Relaxed crystal structures

TiO2 (Pmmn), relaxed in HSE06:
{"group": "Pmmn", "origin": 2, "cell": {"a": 3.714, "b": 2.994, "c": 6.582}, "sites": [["Ti", "2b", 0.25, 0.75, 0.1671], ["O", "2a", 0.25, 0.25, 0.9245], ["O", "2a", 0.25, 0.25, 0.3206]]}

Mg2TiO4 (Fd-3m), relaxed in HSE06:
{"group": "Fd-3m", "origin": 2, "cell": {"a": 8.37}, "sites": [["Ti", "8a", 0.125, 0.125, 0.125], ["Mg", "16d", 0.5, 0.5, 0.5], ["O", "32e", 0.2513, 0.2513, 0.2513]]}

Mg2TiO4 (Pnma), relaxed in HSE06:
{"group": "Pnma", "cell": {"a": 10.278, "b": 6.05, "c": 5.036}, "sites": [["Mg", "4a", 0, 0, 0], ["Mg", "4c", 0.2734, 0.25, 0.9889], ["Ti", "4c", 0.0966, 0.25, 0.4386], ["O", "4c", 0.0901, 0.25, 0.8011], ["O", "4c", 0.4389, 0.25, 0.2239], ["O", "8d", 0.1654, 0.0176, 0.2646]]}

Mg2TiO4 (Fd-3m), relaxed in PBEsol:
{"group": "Fd-3m", "origin": 2, "cell": {"a": 8.38}, "sites": [["Ti", "8a", 0.125, 0.125, 0.125], ["Mg", "16d", 0.5, 0.5, 0.5], ["O", "32e", 0.2516, 0.2516, 0.2516]]}

Mg2TiO4 (Imma), relaxed in HSE06:
{"group": "Imma", "cell": {"a": 5.875, "b": 12.039, "c": 8.454}, "sites": [["Mg", "4a", 0, 0, 0], ["Mg", "4e", 0, 0.25, 0.9832], ["Mg", "8g", 0.25, 0.1321, 0.25], ["Ti", "8h", 0, 0.1164, 0.6233], ["O", "4e", 0, 0.25, 0.2234], ["O", "4e", 0, 0.25, 0.7363], ["O", "8h", 0, 0.0046, 0.2488], ["O", "16j", 0.2472, 0.1222, 0.9972]]}
